Relaxed structures from a DFT study of the aqueous cleavage of the Ge-O bond of GeCl2(OH)-OGeH3 (a cluster model of GeO2) by HF; 3 further explicit waters

They can include metastable forms and fragments. Learned potentials proposed many of the starting structures.

The reactants' complex (2 Cl, 1 F, 2 Ge, 11 H and 5 O atoms, singlet), relaxed in B3LYP-D4 in a continuum of water:
21
pbc="F F F"
O -0.861 0.313 1.726
Ge -1.688 0.74 0.235
Cl -3.523 -0.389 0.011
Cl -2.208 2.825 0.419
O -0.658 0.479 -1.159
Ge -0.999 0.505 -2.979
F 2.114 -2.108 0.161
O 1.969 0.189 -0.445
O 1.657 1.532 1.882
O -0.06 -2.19 1.783
H -0.574 -0.658 1.743
H -2.062 -0.569 -3.23
H -1.482 1.924 -3.302
H 0.377 0.168 -3.557
H 2.066 -1.087 -0.118
H 1.046 0.314 -0.777
H 1.986 0.705 0.407
H 2.154 1.184 2.638
H 0.751 1.161 1.977
H -0.726 -2.783 1.399
H 0.719 -2.254 1.185

The products' complex (2 Cl, 1 F, 2 Ge, 11 H and 5 O atoms, singlet), relaxed in B3LYP-D4 in a continuum of water:
21
pbc="F F F"
O 0.8 -1.339 -1.182
Ge -0.389 -0.314 -2.07
Cl 1.338 0.937 -3.05
Cl -1.163 -0.979 -4.014
O 1.037 -0.328 1.405
Ge 2.612 0.622 1.528
F -1.726 -1.263 -1.212
O -1.085 1.184 -1.322
O -1.118 0.949 1.299
O -2.861 -0.935 1.22
H -2.531 -1.216 0.338
H 2.547 1.218 2.937
H 3.747 -0.393 1.345
H 2.59 1.687 0.422
H 0.973 -0.792 0.536
H -0.605 1.973 -1.624
H 1.7 -1.17 -1.509
H -1.842 0.232 1.406
H -1.139 1.167 0.314
H -0.202 0.443 1.417
H -2.683 -1.681 1.815

An intermediate (2 Cl, 1 F, 2 Ge, 11 H and 5 O atoms, singlet), relaxed in B3LYP-D4 in a continuum of water:
21
pbc="F F F"
O 1.297 1.397 1.434
Ge 1.518 0.676 -0.208
Cl 1.497 2.837 -1.153
Cl 3.505 0.254 -1.059
O 0.072 0.158 -1.129
Ge -0.396 0.531 -2.871
F 1.571 -0.973 0.647
O -0.378 -2.77 1.146
O -1.758 -0.717 0.467
O -1.23 0.855 2.409
H 1.33 2.367 1.374
H 0.906 0.633 -3.673
H -1.24 -0.695 -3.242
H -1.211 1.829 -2.861
H 0.448 -2.267 0.962
H -0.38 -3.51 0.52
H -1.344 -1.614 0.739
H -1.627 -0.098 1.285
H -1.099 -0.356 -0.226
H -0.292 1.063 2.173
H -1.188 0.399 3.265

An intermediate (2 Cl, 1 F, 2 Ge, 11 H and 5 O atoms, singlet), relaxed in B3LYP-D4 in a continuum of water:
21
pbc="F F F"
O -0.637 -1.803 -0.537
Ge -2.101 -1.023 0.143
Cl -2.582 -1.075 2.281
Cl -3.422 0.166 -1.136
O -0.995 0.563 0.451
Ge 0.038 1.085 1.929
F -3.092 -2.539 -0.151
O -0.067 1.646 -1.666
O 2.507 0.89 -1.489
O 2.027 -1.35 -0.01
H -0.833 -2.713 -0.817
H 0.623 -0.207 2.499
H -0.944 1.795 2.861
H 1.066 2.009 1.276
H -0.644 0.983 -0.425
H 0.9 1.401 -1.662
H -0.431 1.258 -2.477
H 3.008 1.526 -0.955
H 2.399 0.092 -0.91
H 1.063 -1.506 -0.15
H 2.116 -1.197 0.943

An intermediate (2 Cl, 1 F, 2 Ge, 11 H and 5 O atoms, singlet), relaxed in B3LYP-D4 in a continuum of water:
21
pbc="F F F"
O 0.058 -1.53 1.495
Ge 0.325 0.287 1.664
Cl 1.861 0.143 3.348
Cl -1.441 0.677 3.053
O -0.835 0.565 0.081
Ge -0.85 2.038 -1.069
F 0.676 2.071 1.451
O -1.204 -1.906 -0.835
O 1.835 0.023 0.334
O 1.215 -1.138 -1.906
H -0.263 -1.904 2.33
H 0.601 2.281 -1.483
H -1.736 1.528 -2.21
H -1.479 3.164 -0.251
H 2.258 0.87 0.116
H -2.031 -2.401 -0.936
H -1.137 -0.283 -0.347
H -0.853 -2.095 0.07
H 1.581 -0.412 -0.555
H 1.101 -0.481 -2.611
H 0.315 -1.497 -1.74
